Relaxed structures from a DFT study of these cases:
- a (111) superlattice of rock-salt MgO and CaO; 1 and 1 cation planes in turn, stress-free
- rock-salt CaO; stress-free

They can include metastable forms, forms that only their symmetry keeps from distorting, and reference structures, such as a clean host or a free molecule. Many lattices were held, and may come from another functional. Learned potentials proposed many of the starting structures, and made any amorphous part.

A crystal, started in the rock salt structure (CaMgO2), relaxed in PBEsol with the lattice free:
{"group": "R-3m", "cell": {"a": 3.18, "c": 15.597}, "sites": [["Ca", "3a", 0, 0, 0], ["Mg", "3b", 0, 0, 0.5], ["O", "6c", 0, 0, 0.2423]]}

A crystal, started in the rock salt structure (CaMgO2), relaxed in r2SCAN+rVV10 with the lattice free:
{"group": "R-3m", "cell": {"a": 3.173, "c": 15.61}, "sites": [["Ca", "3a", 0, 0, 0], ["Mg", "3b", 0, 0, 0.5], ["O", "6c", 0, 0, 0.2417]]}

A crystal, started in the rock salt structure (CaMgO2), relaxed in LDA with the lattice free:
{"group": "R-3m", "cell": {"a": 3.142, "c": 15.416}, "sites": [["Ca", "3a", 0, 0, 0], ["Mg", "3b", 0, 0, 0.5], ["O", "6c", 0, 0, 0.2421]]}
